Relaxed structures from a DFT study of an adlayer of CH3O on Pt(111)

They can include metastable forms and reference structures, such as a clean host or a free molecule. Learned potentials proposed many of the starting structures, and made any amorphous part.

A slab (C13H39O13Pt76), relaxed in rev-vdW-DF2 with the first 38 atoms held:
141
Lattice="12.1874 0 0 -6.0937 10.5546 0 0 0 25" pbc="T T F"
Pt 0 0 6
Pt 4.811 0.555 6
Pt 9.622 1.111 6
Pt 2.245 1.667 6
Pt 7.056 2.222 6
Pt -0.321 2.777 6
Pt 4.49 3.333 6
Pt 9.301 3.889 6
Pt 1.924 4.444 6
Pt 6.735 5 6
Pt -0.641 5.555 6
Pt 4.169 6.111 6
Pt -3.207 6.666 6
Pt 1.604 7.222 6
Pt 6.414 7.777 6
Pt -0.962 8.333 6
Pt 3.849 8.888 6
Pt -3.528 9.444 6
Pt 1.283 9.999 6
Pt 3.207 0.37 8.283
Pt 8.018 0.926 8.283
Pt 0.641 1.481 8.283
Pt 5.452 2.037 8.283
Pt 10.263 2.592 8.283
Pt 2.886 3.148 8.283
Pt 7.697 3.703 8.283
Pt 0.321 4.259 8.283
Pt 5.132 4.814 8.283
Pt -2.245 5.37 8.283
Pt 2.566 5.925 8.283
Pt 7.377 6.481 8.283
Pt 0 7.036 8.283
Pt 4.811 7.592 8.283
Pt -2.566 8.147 8.283
Pt 2.245 8.703 8.283
Pt -5.132 9.258 8.283
Pt -0.321 9.814 8.283
Pt 4.49 10.369 8.283
Pt 1.579 0.213 10.486
Pt 6.406 0.768 10.546
Pt 11.245 1.286 10.502
Pt 3.851 1.893 10.496
Pt 8.649 2.413 10.484
Pt -1.255 4.106 10.481
Pt 8.338 5.186 10.538
Pt -4.168 7.989 10.494
Pt -1.893 9.63 10.483
Pt 2.914 10.176 10.517
Pt 1.29 2.99 10.609
Pt 6.084 3.523 10.631
Pt 5.776 6.268 10.6
Pt -1.61 6.842 10.615
Pt 3.207 7.39 10.641
Pt 0.643 8.48 10.557
Pt 5.46 9.043 10.64
Pt 3.532 4.638 10.654
Pt 0.975 5.758 10.681
Pt 4.88 0.611 12.733
Pt 9.608 1.071 12.687
Pt -0.279 2.834 12.735
Pt 9.296 3.985 12.687
Pt -3.547 9.5 12.659
Pt 1.298 9.982 12.739
Pt 2.239 1.755 12.755
Pt -3.183 6.778 12.8
Pt 6.448 7.88 12.842
Pt -0.949 8.44 12.846
Pt -0.018 0.05 12.912
Pt 7.079 2.175 12.89
Pt 6.767 4.926 12.88
Pt -0.658 5.669 12.947
Pt 3.844 8.908 12.881
Pt 4.5 3.4 12.966
Pt 1.924 4.488 12.963
Pt 4.259 6.194 12.958
Pt 1.638 7.202 13.027
O 3.16 0.487 14.234
O 10.302 2.625 14.161
O 7.676 7.19 14.432
O 7.66 2.051 14.811
O -1.389 8.559 14.79
O 3.736 9.025 14.848
O 0.242 0.491 14.894
O 4.341 2.866 14.892
O 1.886 4.472 14.934
O 6.863 4.706 14.856
O -1.018 5.193 14.857
O 4.146 6.094 14.915
H 1.879 9.932 14.934
O 1.299 7.547 14.966
H 0.976 2.593 15.134
H 8.928 5.016 15.069
H 9.352 0.454 15.231
H -4.295 9.11 15.171
H -0.709 10.444 15.296
C 2.901 9.982 15.392
C -4.15 8.071 15.481
H 5.79 1.74 15.637
C 10.382 2.609 15.589
C 3.027 0.596 15.654
C 1.301 3.469 15.718
C 8.011 4.832 15.652
H 6.056 6.32 15.654
H -3.092 7.915 15.734
C -0.682 9.406 15.65
C 5.032 6.649 15.846
H -0.542 6.991 15.756
H 0.364 9.09 15.754
H 5.709 9.275 15.801
H 2.088 1.1 15.881
C 6.856 1.733 15.902
H -0.927 2.025 15.87
H -1.711 3.636 15.944
H 4.959 7.742 15.861
H 9.461 2.162 15.979
C 4.452 3.65 16.045
C -0.979 6.015 15.984
C 5.948 10.317 16.026
H 3.87 1.159 16.058
H 3.699 4.446 16.056
H 2.083 6.005 16.12
C 1.93 7.095 16.13
H -3.07 10.148 16.093
H 8.157 3.911 16.234
H 5.454 4.09 16.15
H 7.126 0.747 16.326
H 0.428 3.868 16.253
H 2.886 7.602 16.304
H 7.884 5.667 16.368
H -1.996 6.167 16.393
H 7.393 7.853 16.35
H 11.154 0.201 16.518
H 2.04 3.132 16.468
H 2.799 9.782 16.479
H -1.164 9.353 16.647
H 6.997 2.494 16.698
H -0.358 5.527 16.764
H 4.721 6.268 16.84
H -5.41 10.334 16.763
H 4.274 2.967 16.904
H 1.243 7.347 16.964

A slab (C13H39O13Pt76), relaxed in rev-vdW-DF2 with the first 38 atoms held:
141
Lattice="12.1874 0 0 -6.0937 10.5546 0 0 0 25" pbc="T T F"
Pt 0 0 6
Pt 4.811 0.555 6
Pt 9.622 1.111 6
Pt 2.245 1.667 6
Pt 7.056 2.222 6
Pt -0.321 2.777 6
Pt 4.49 3.333 6
Pt 9.301 3.889 6
Pt 1.924 4.444 6
Pt 6.735 5 6
Pt -0.641 5.555 6
Pt 4.169 6.111 6
Pt -3.207 6.666 6
Pt 1.604 7.222 6
Pt 6.414 7.777 6
Pt -0.962 8.333 6
Pt 3.849 8.888 6
Pt -3.528 9.444 6
Pt 1.283 9.999 6
Pt 3.207 0.37 8.283
Pt 8.018 0.926 8.283
Pt 0.641 1.481 8.283
Pt 5.452 2.037 8.283
Pt 10.263 2.592 8.283
Pt 2.886 3.148 8.283
Pt 7.697 3.703 8.283
Pt 0.321 4.259 8.283
Pt 5.132 4.814 8.283
Pt -2.245 5.37 8.283
Pt 2.566 5.925 8.283
Pt 7.377 6.481 8.283
Pt 0 7.036 8.283
Pt 4.811 7.592 8.283
Pt -2.566 8.147 8.283
Pt 2.245 8.703 8.283
Pt -5.132 9.258 8.283
Pt -0.321 9.814 8.283
Pt 4.49 10.369 8.283
Pt 1.603 0.176 10.536
Pt 6.402 0.75 10.532
Pt 11.261 1.294 10.495
Pt 3.858 1.887 10.494
Pt 8.642 2.39 10.483
Pt -1.244 4.102 10.477
Pt 8.321 5.139 10.512
Pt -1.532 6.846 10.531
Pt -4.178 7.953 10.49
Pt 0.65 8.493 10.545
Pt 2.913 10.18 10.516
Pt 1.303 2.995 10.594
Pt 5.77 6.306 10.618
Pt 3.213 7.395 10.64
Pt 5.45 9.079 10.589
Pt -1.967 9.615 10.556
Pt 6.085 3.52 10.673
Pt 3.559 4.641 10.673
Pt 1.014 5.749 10.683
Pt 4.933 0.595 12.715
Pt 9.632 1.048 12.689
Pt 2.232 1.758 12.712
Pt -0.259 2.835 12.738
Pt 9.322 3.91 12.687
Pt -3.134 6.593 12.66
Pt 1.329 9.958 12.733
Pt 6.477 7.637 12.828
Pt -0.934 8.405 12.826
Pt -3.556 9.281 12.818
Pt 0.016 0.02 12.865
Pt 7.095 2.169 12.922
Pt 6.817 4.915 12.932
Pt -0.606 5.633 12.928
Pt 3.897 8.865 12.851
Pt 4.539 3.365 12.985
Pt 1.966 4.479 12.99
Pt 4.25 6.13 13.019
Pt 1.663 7.191 13.014
O 3.185 0.455 14.088
O 10.338 2.579 14.197
O -4.639 8.503 14.518
O 7.656 1.848 14.849
O -1.025 5.177 14.844
O -1.346 8.54 14.778
O 3.827 8.934 14.819
O 0.12 0.486 14.858
O 4.383 2.81 14.898
O 6.947 5.14 14.891
H -3.244 6.994 14.917
O 1.275 7.565 14.932
O 1.888 4.479 14.965
O 4.144 6.146 14.998
H 2.042 9.95 15.04
H 0.904 2.635 15.128
H 9.604 0.391 15.192
H -0.728 10.47 15.177
H 9.002 5.091 15.259
H 5.721 7.436 15.391
C -3.947 7.68 15.433
C 3.091 9.954 15.406
C 2.972 0.506 15.506
H 8.135 3.564 15.497
C 10.406 2.58 15.626
C 8.054 4.649 15.6
C -0.653 9.451 15.579
H 2.001 0.967 15.678
C 1.366 3.431 15.734
H -0.704 7.014 15.741
H 0.408 9.185 15.665
H 5.801 1.647 15.76
H 5.501 9.305 15.763
H -0.904 2.003 15.923
C 5.034 6.75 15.893
H -3.116 10.039 15.889
H 3.769 1.092 15.97
C 6.873 1.626 15.987
H 9.491 2.122 16.019
H -1.693 3.612 15.972
C 4.543 3.626 16.024
H 3.814 4.447 16.029
C -0.924 5.969 15.988
H 7.514 7.085 15.998
C 6.044 10.23 15.987
H 5.557 4.048 16.083
H 2.104 6.066 16.113
C 1.877 7.144 16.117
H -3.355 8.299 16.123
H 2.168 2.981 16.344
H 2.791 7.707 16.329
H 7.132 0.652 16.444
H 0.597 3.831 16.417
H 5.615 5.989 16.438
H -1.885 5.946 16.543
H 3.084 9.789 16.503
H -5.183 9.972 16.467
H 4.461 7.335 16.637
H -1.106 9.431 16.591
H 11.528 0.232 16.731
H 7.068 2.419 16.737
H 7.896 4.911 16.668
H -0.133 5.577 16.652
H 4.374 2.978 16.91
H 1.148 7.355 16.924

A slab (C14H42O14Pt76), relaxed in rev-vdW-DF2 with the first 38 atoms held:
146
Lattice="12.1874 0 0 -6.0937 10.5546 0 0 0 25" pbc="T T F"
Pt 0 0 6
Pt 4.811 0.555 6
Pt 9.622 1.111 6
Pt 2.245 1.667 6
Pt 7.056 2.222 6
Pt -0.321 2.777 6
Pt 4.49 3.333 6
Pt 9.301 3.889 6
Pt 1.924 4.444 6
Pt 6.735 5 6
Pt -0.641 5.555 6
Pt 4.169 6.111 6
Pt -3.207 6.666 6
Pt 1.604 7.222 6
Pt 6.414 7.777 6
Pt -0.962 8.333 6
Pt 3.849 8.888 6
Pt -3.528 9.444 6
Pt 1.283 9.999 6
Pt 3.207 0.37 8.283
Pt 8.018 0.926 8.283
Pt 0.641 1.481 8.283
Pt 5.452 2.037 8.283
Pt 10.263 2.592 8.283
Pt 2.886 3.148 8.283
Pt 7.697 3.703 8.283
Pt 0.321 4.259 8.283
Pt 5.132 4.814 8.283
Pt -2.245 5.37 8.283
Pt 2.566 5.925 8.283
Pt 7.377 6.481 8.283
Pt 0 7.036 8.283
Pt 4.811 7.592 8.283
Pt -2.566 8.147 8.283
Pt 2.245 8.703 8.283
Pt -5.132 9.258 8.283
Pt -0.321 9.814 8.283
Pt 4.49 10.369 8.283
Pt -1.61 6.835 10.448
Pt 1.576 0.172 10.453
Pt 1.297 2.954 10.475
Pt -1.321 4.041 10.481
Pt 1.01 5.739 10.488
Pt -4.215 7.955 10.504
Pt -1.895 9.625 10.462
Pt 6.414 0.741 10.605
Pt 11.171 1.304 10.561
Pt 3.884 1.882 10.551
Pt 8.605 2.436 10.637
Pt 6.111 3.563 10.648
Pt 3.545 4.652 10.632
Pt 8.327 5.197 10.625
Pt 5.767 6.312 10.641
Pt 0.654 8.507 10.579
Pt 5.386 9.093 10.615
Pt 2.85 10.185 10.625
Pt 3.207 7.43 10.693
Pt -0.61 5.476 12.632
Pt -3.479 9.396 12.637
Pt 2.319 1.592 12.688
Pt -0.297 2.741 12.739
Pt -0.864 8.21 12.73
Pt 4.885 0.416 12.799
Pt 9.606 1.092 12.847
Pt 1.954 4.36 12.807
Pt -3.146 6.601 12.758
Pt 6.109 10.516 12.785
Pt 4.491 3.323 12.894
Pt 9.307 3.866 12.947
Pt 1.627 7.163 12.913
Pt 6.479 7.777 12.88
Pt 1.346 9.979 12.949
Pt 7.032 2.247 12.951
Pt 6.739 5.043 13.034
Pt 4.14 6.098 12.968
Pt 3.901 8.826 13.082
O 1.313 0.609 14.386
O -2.223 7.607 14.363
O 0.945 3.442 14.483
O -2.214 10.465 14.522
O 0.959 6.525 14.71
O 9.481 1.274 14.799
O 6.642 1.727 14.822
O -2.004 4.029 14.774
O 6.391 8.276 14.793
O 4.625 3.384 14.851
O 4.345 6.178 14.919
O 0.996 9.55 14.867
O 7.309 5.312 14.965
O 3.587 8.998 15.069
H 11.181 0.182 15.166
H 3.689 1.598 15.262
H -0.841 1.953 15.295
H -3.937 9.014 15.306
H 2.57 5.262 15.425
H -1.086 6.19 15.35
C 10.681 1.102 15.482
C -1.96 6.824 15.509
H -0.8 9.303 15.5
C 3.767 2.62 15.641
H 7.315 3.494 15.591
H -0.026 4.913 15.6
C -4.681 8.276 15.629
H 2.76 3.048 15.679
C 0.531 3.988 15.718
H -2.831 6.194 15.698
H 7.967 7.29 15.675
C -1.625 9.993 15.702
H 8.382 0.263 15.849
C 1.316 0.751 15.789
C 7.036 2.494 15.914
C 3.492 5.628 15.878
C 1.065 7.197 15.933
H 1.999 7.76 15.972
C 1.43 10.165 16.041
H 1.088 1.77 16.11
C 9.7 3.981 16.085
C 6.535 5.465 16.13
H 0.231 7.882 16.113
H 0.584 0.066 16.234
H 2.303 0.475 16.181
H -0.101 3.258 16.239
H 8.73 4.467 16.193
H 5.783 4.676 16.229
H 6.048 6.442 16.183
H 4.793 7.704 16.165
C 4.302 8.679 16.218
H 4.865 0.29 16.284
H -2.398 9.488 16.306
H 7.894 2.035 16.426
H 1.411 4.176 16.356
H 3.985 4.82 16.434
H -1.797 7.493 16.37
H 6.715 0.188 16.509
H 9.62 2.953 16.462
H 5.059 9.431 16.495
H 10.458 1.033 16.568
H 6.201 2.556 16.637
H 3.239 6.409 16.612
H 7.148 8.538 16.647
H 4.184 2.601 16.67
H -1.774 4.524 16.734
H 1.057 6.433 16.737
H 1.736 9.39 16.766
H 7.238 5.383 16.987
H 3.558 8.656 17.044

A slab (C14H42O14Pt76), relaxed in rev-vdW-DF2 with the first 38 atoms held:
146
Lattice="12.1874 0 0 -6.0937 10.5546 0 0 0 25" pbc="T T F"
Pt 0 0 6
Pt 4.811 0.555 6
Pt 9.622 1.111 6
Pt 2.245 1.667 6
Pt 7.056 2.222 6
Pt -0.321 2.777 6
Pt 4.49 3.333 6
Pt 9.301 3.889 6
Pt 1.924 4.444 6
Pt 6.735 5 6
Pt -0.641 5.555 6
Pt 4.169 6.111 6
Pt -3.207 6.666 6
Pt 1.604 7.222 6
Pt 6.414 7.777 6
Pt -0.962 8.333 6
Pt 3.849 8.888 6
Pt -3.528 9.444 6
Pt 1.283 9.999 6
Pt 3.207 0.37 8.283
Pt 8.018 0.926 8.283
Pt 0.641 1.481 8.283
Pt 5.452 2.037 8.283
Pt 10.263 2.592 8.283
Pt 2.886 3.148 8.283
Pt 7.697 3.703 8.283
Pt 0.321 4.259 8.283
Pt 5.132 4.814 8.283
Pt -2.245 5.37 8.283
Pt 2.566 5.925 8.283
Pt 7.377 6.481 8.283
Pt 0 7.036 8.283
Pt 4.811 7.592 8.283
Pt -2.566 8.147 8.283
Pt 2.245 8.703 8.283
Pt -5.132 9.258 8.283
Pt -0.321 9.814 8.283
Pt 4.49 10.369 8.283
Pt 1.579 0.171 10.47
Pt 11.162 1.294 10.544
Pt 1.292 2.95 10.459
Pt -1.339 4.045 10.466
Pt 1.011 5.743 10.476
Pt -1.61 6.829 10.455
Pt -4.213 7.967 10.531
Pt -1.904 9.623 10.472
Pt 6.403 0.739 10.62
Pt 3.869 1.875 10.559
Pt 8.597 2.431 10.637
Pt 3.562 4.659 10.594
Pt 8.316 5.197 10.629
Pt 0.657 8.507 10.577
Pt 2.851 10.178 10.624
Pt 6.093 3.554 10.67
Pt 5.771 6.318 10.652
Pt 3.221 7.434 10.694
Pt 5.401 9.104 10.657
Pt -0.63 5.495 12.611
Pt 2.326 1.595 12.714
Pt -0.328 2.704 12.657
Pt 2.036 4.354 12.709
Pt -0.857 8.211 12.729
Pt -3.474 9.397 12.695
Pt 4.886 0.406 12.827
Pt 9.632 1.055 12.848
Pt -3.152 6.591 12.77
Pt -6.03 10.49 12.826
Pt 4.542 3.233 12.926
Pt 1.64 7.161 12.903
Pt 6.493 7.746 12.924
Pt 1.346 9.976 12.949
Pt 7.066 2.227 12.967
Pt 9.314 3.847 12.966
Pt 6.736 4.998 13.036
Pt 4.151 6.077 12.982
Pt 3.93 8.819 13.11
O 0.607 3.927 14.186
O 1.017 1.026 14.433
O -2.177 7.555 14.368
O -2.3 10.428 14.525
O 0.99 6.512 14.706
O 9.44 1.243 14.793
O -1.983 3.953 14.816
O 6.707 1.8 14.873
O 4.184 3.472 14.854
O 4.307 6.186 14.944
O 6.415 8.178 14.856
O 0.944 9.548 14.855
O 7.312 5.219 14.956
O 3.577 8.972 15.1
H 11.102 0.137 15.239
H -1.022 6.078 15.277
H -0.923 1.898 15.429
H -3.865 8.724 15.398
H -0.845 9.265 15.442
C 10.588 1.047 15.548
H 2.547 5.276 15.523
C -1.881 6.728 15.476
H 3.155 1.847 15.615
H 7.687 3.444 15.579
C 0.836 3.721 15.567
C 1.233 0.514 15.737
H 4.936 1.751 15.674
H 1.845 3.334 15.741
H -2.761 6.116 15.668
H 7.909 7.02 15.677
C 7.523 8.04 15.692
C -1.723 9.873 15.683
C 4.075 2.421 15.761
H 2.266 0.198 15.874
H 8.338 0.218 15.86
C 7.258 2.51 15.935
C 3.474 5.665 15.935
C 1.071 7.212 15.909
H 1.993 7.794 15.947
H -5.513 10.209 15.909
H 0.098 3.017 15.959
H 5.674 4.516 16.003
C 1.357 10.159 16.037
H 0.703 4.675 16.094
C 6.464 5.269 16.075
H 0.221 7.881 16.07
C 9.85 3.977 16.167
H 6.012 6.256 16.207
H 4.822 7.701 16.183
H -2.465 9.266 16.219
C 4.285 8.651 16.256
H 4.689 0.127 16.363
H 8.932 4.537 16.391
H -1.687 7.365 16.355
H 6.649 0.221 16.468
H 0.995 1.294 16.48
H 8.036 1.933 16.453
H 3.976 4.879 16.519
H 10.292 0.947 16.613
H 9.74 2.971 16.595
H 3.237 6.472 16.644
H 5.002 9.427 16.57
H 6.463 2.733 16.671
H -1.515 4.481 16.714
H 1.066 6.466 16.734
H 7.191 8.282 16.724
H 4.066 2.867 16.779
H 1.614 9.384 16.781
H 7.09 5.049 16.965
H 3.529 8.573 17.068

A slab (C14H42O14Pt76), relaxed in rev-vdW-DF2 with the first 38 atoms held:
146
Lattice="12.1874 0 0 -6.0937 10.5546 0 0 0 25" pbc="T T F"
Pt 0 0 6
Pt 4.811 0.555 6
Pt 9.622 1.111 6
Pt 2.245 1.667 6
Pt 7.056 2.222 6
Pt -0.321 2.777 6
Pt 4.49 3.333 6
Pt 9.301 3.889 6
Pt 1.924 4.444 6
Pt 6.735 5 6
Pt -0.641 5.555 6
Pt 4.169 6.111 6
Pt -3.207 6.666 6
Pt 1.604 7.222 6
Pt 6.414 7.777 6
Pt -0.962 8.333 6
Pt 3.849 8.888 6
Pt -3.528 9.444 6
Pt 1.283 9.999 6
Pt 3.207 0.37 8.283
Pt 8.018 0.926 8.283
Pt 0.641 1.481 8.283
Pt 5.452 2.037 8.283
Pt 10.263 2.592 8.283
Pt 2.886 3.148 8.283
Pt 7.697 3.703 8.283
Pt 0.321 4.259 8.283
Pt 5.132 4.814 8.283
Pt -2.245 5.37 8.283
Pt 2.566 5.925 8.283
Pt 7.377 6.481 8.283
Pt 0 7.036 8.283
Pt 4.811 7.592 8.283
Pt -2.566 8.147 8.283
Pt 2.245 8.703 8.283
Pt -5.132 9.258 8.283
Pt -0.321 9.814 8.283
Pt 4.49 10.369 8.283
Pt 1.587 0.161 10.475
Pt 3.855 1.883 10.549
Pt 1.267 2.953 10.462
Pt -1.362 4.058 10.475
Pt 0.992 5.734 10.48
Pt -1.649 6.823 10.469
Pt 0.691 8.509 10.502
Pt -1.921 9.623 10.451
Pt 6.408 0.76 10.583
Pt 11.16 1.313 10.553
Pt 3.566 4.632 10.617
Pt 3.269 7.408 10.606
Pt -4.196 7.956 10.593
Pt 5.426 9.101 10.615
Pt 2.87 10.198 10.599
Pt 8.594 2.454 10.671
Pt 6.109 3.553 10.695
Pt 8.312 5.204 10.714
Pt 5.803 6.302 10.666
Pt -0.692 5.553 12.637
Pt 4.841 0.434 12.75
Pt 2.274 1.613 12.698
Pt -0.381 2.751 12.674
Pt 2.007 4.364 12.732
Pt -0.931 8.254 12.651
Pt 1.569 7.144 12.755
Pt -3.458 9.318 12.756
Pt -6.047 10.5 12.781
Pt 9.585 1.058 12.86
Pt 4.153 6.049 12.94
Pt 6.478 7.722 12.939
Pt 1.322 9.924 12.858
Pt 7.011 2.175 13.02
Pt 4.494 3.233 12.954
Pt 9.283 3.827 13.05
Pt -3.18 6.558 12.971
Pt 3.909 8.785 12.966
Pt 6.725 4.949 13.142
O 0.54 4.017 14.216
O 0.922 1.063 14.414
O -2.433 10.381 14.428
O 1.603 7.055 14.713
O -2.453 7.297 14.727
O 0.656 9.661 14.724
O 9.354 1.133 14.814
O 6.359 8.435 14.79
O 6.541 1.643 14.883
O 4.461 3.329 14.934
O -2.069 4.043 14.907
O 4.306 6.027 14.909
O 3.561 8.985 14.922
H -0.153 6.003 14.979
O 7.197 5.114 15.11
H 11.035 0.037 15.218
H 3.082 1.832 15.304
H 2.652 4.878 15.356
C 0.43 6.84 15.408
H -0.211 7.729 15.406
H -1.01 1.791 15.482
H -1.391 8.914 15.475
C 10.509 0.928 15.561
C 0.719 3.677 15.581
C -1.819 9.904 15.609
C 1.15 0.553 15.716
H 1.629 3.098 15.716
H 7.5 6.999 15.68
H 2.176 0.218 15.831
C 3.848 2.433 15.803
H 7.505 3.211 15.766
C 3.361 5.557 15.827
C 7.246 8.049 15.795
H -4.022 8.642 15.776
H 5.063 0.054 15.883
H -0.143 3.097 15.915
H 4.695 7.567 15.914
H -5.606 10.262 15.907
H 2.196 10.365 15.895
C 7.067 2.246 16.014
C -2.419 6.675 15.98
C 1.292 9.748 15.957
H -1.559 6.009 16.101
C 4.125 8.487 16.084
C 9.686 3.765 16.205
H 5.589 4.336 16.157
H 0.77 4.59 16.19
C 6.362 5.107 16.238
H -3.317 6.078 16.155
H 4.574 1.746 16.259
H 2.814 6.386 16.295
H 1.566 8.753 16.333
H 9.48 2.708 16.38
H 5.885 6.077 16.426
H -2.568 9.86 16.422
H 0.94 1.337 16.463
H 7.833 1.609 16.484
H 8.803 4.338 16.512
H 0.694 6.601 16.461
H 10.219 0.784 16.623
H 3.384 3.011 16.629
H 3.891 5.016 16.631
H 4.778 9.228 16.581
H 0.593 10.209 16.683
H 6.258 2.4 16.756
H -2.37 7.466 16.755
H 6.738 8.196 16.772
H 3.299 8.252 16.786
H -1.679 4.067 16.884
H 7.009 4.872 17.111

A slab (C14H42O14Pt76), relaxed in rev-vdW-DF2 with the first 38 atoms held:
146
Lattice="12.1874 0 0 -6.0937 10.5546 0 0 0 25" pbc="T T F"
Pt 0 0 6
Pt 4.811 0.555 6
Pt 9.622 1.111 6
Pt 2.245 1.667 6
Pt 7.056 2.222 6
Pt -0.321 2.777 6
Pt 4.49 3.333 6
Pt 9.301 3.889 6
Pt 1.924 4.444 6
Pt 6.735 5 6
Pt -0.641 5.555 6
Pt 4.169 6.111 6
Pt -3.207 6.666 6
Pt 1.604 7.222 6
Pt 6.414 7.777 6
Pt -0.962 8.333 6
Pt 3.849 8.888 6
Pt -3.528 9.444 6
Pt 1.283 9.999 6
Pt 3.207 0.37 8.283
Pt 8.018 0.926 8.283
Pt 0.641 1.481 8.283
Pt 5.452 2.037 8.283
Pt 10.263 2.592 8.283
Pt 2.886 3.148 8.283
Pt 7.697 3.703 8.283
Pt 0.321 4.259 8.283
Pt 5.132 4.814 8.283
Pt -2.245 5.37 8.283
Pt 2.566 5.925 8.283
Pt 7.377 6.481 8.283
Pt 0 7.036 8.283
Pt 4.811 7.592 8.283
Pt -2.566 8.147 8.283
Pt 2.245 8.703 8.283
Pt -5.132 9.258 8.283
Pt -0.321 9.814 8.283
Pt 4.49 10.369 8.283
Pt 1.59 0.23 10.469
Pt 1.307 2.959 10.485
Pt -1.317 4.05 10.491
Pt 0.98 5.75 10.476
Pt -1.597 6.852 10.47
Pt -4.198 7.963 10.455
Pt 5.373 9.064 10.494
Pt -1.891 9.679 10.469
Pt 6.415 0.786 10.637
Pt 11.206 1.286 10.584
Pt 3.867 1.89 10.64
Pt 3.547 4.659 10.605
Pt 8.327 5.185 10.627
Pt 5.768 6.311 10.6
Pt 0.636 8.546 10.598
Pt 2.842 10.2 10.642
Pt 8.633 2.438 10.669
Pt 6.081 3.583 10.716
Pt 3.171 7.414 10.653
Pt -0.68 5.59 12.644
Pt -3.535 9.515 12.584
Pt -0.313 2.698 12.706
Pt 1.988 4.422 12.694
Pt -3.224 6.69 12.708
Pt 6.349 7.774 12.733
Pt -0.924 8.351 12.733
Pt 6.041 10.496 12.748
Pt 4.79 0.528 12.905
Pt 9.639 1.158 12.909
Pt 2.249 1.638 12.909
Pt 1.546 7.237 12.903
Pt 3.73 8.891 12.944
Pt 7.067 2.355 12.953
Pt 4.491 3.326 13.037
Pt 9.317 3.966 13.017
Pt 4.093 6.106 12.961
Pt 1.272 10.136 12.97
Pt 6.705 5.101 13.068
O 0.473 4.128 14.116
O -2.336 7.821 14.278
O 6.297 9.033 14.389
O 1.509 1.492 14.835
O 0.968 6.668 14.762
O 4.6 0.556 14.891
O 9.765 0.961 14.867
O 6.841 2.074 14.868
O 3.861 3.403 14.931
O -2.029 4.195 14.938
O 4.497 6.152 14.891
O 3.505 8.71 14.932
O 1.08 9.682 14.886
H -4.073 9.859 14.916
O 7.407 5.59 14.95
H -0.377 0.913 15.324
H -1.166 2.512 15.285
H -1.176 6.427 15.279
C -4.793 9.109 15.276
C -2.077 7.033 15.429
H -4.307 8.138 15.362
C 0.724 4.066 15.519
H -0.841 9.255 15.497
C 10.878 1.457 15.551
H 7.577 3.84 15.615
H 2.64 5.595 15.597
H -2.941 6.382 15.553
H 1.807 4.008 15.669
H 8.642 2.405 15.753
C 7.611 2.762 15.801
C -1.553 10.036 15.777
H 3.242 1.314 15.925
H 0.262 3.174 15.942
C 3.603 5.964 15.947
H 6.102 6.939 15.87
H -2.56 9.612 15.871
H 4.935 9.88 15.913
H 8.429 0.333 16.007
H 5.114 2.166 16.014
C 4.681 3.177 16.031
H 0.305 4.957 15.987
C 1.046 7.34 15.984
H 1.941 7.963 16.03
C 4.293 9.012 16.037
C 2.167 1.456 16.062
H 5.493 3.91 16.092
C 6.795 6.12 16.096
C 1.366 10.377 16.057
H 0.165 7.961 16.186
H 6.675 0.549 16.298
C -2.326 4.345 16.301
H -1.964 7.686 16.31
H 4.93 8.164 16.341
H -5.175 9.425 16.265
H 8.874 4.767 16.523
H 3.442 6.905 16.484
H 10.659 1.383 16.637
H 2.018 2.382 16.644
H 1.776 0.62 16.674
H -1.579 5.03 16.749
H 4.028 5.251 16.668
H 6.241 5.362 16.677
H 7.601 6.511 16.749
H 7.205 2.545 16.809
H 1.103 6.571 16.784
H -1.26 10.421 16.777
H 4.045 3.268 16.934
H 9.945 3.391 16.851
H 3.597 9.226 16.877
H 1.397 9.632 16.876
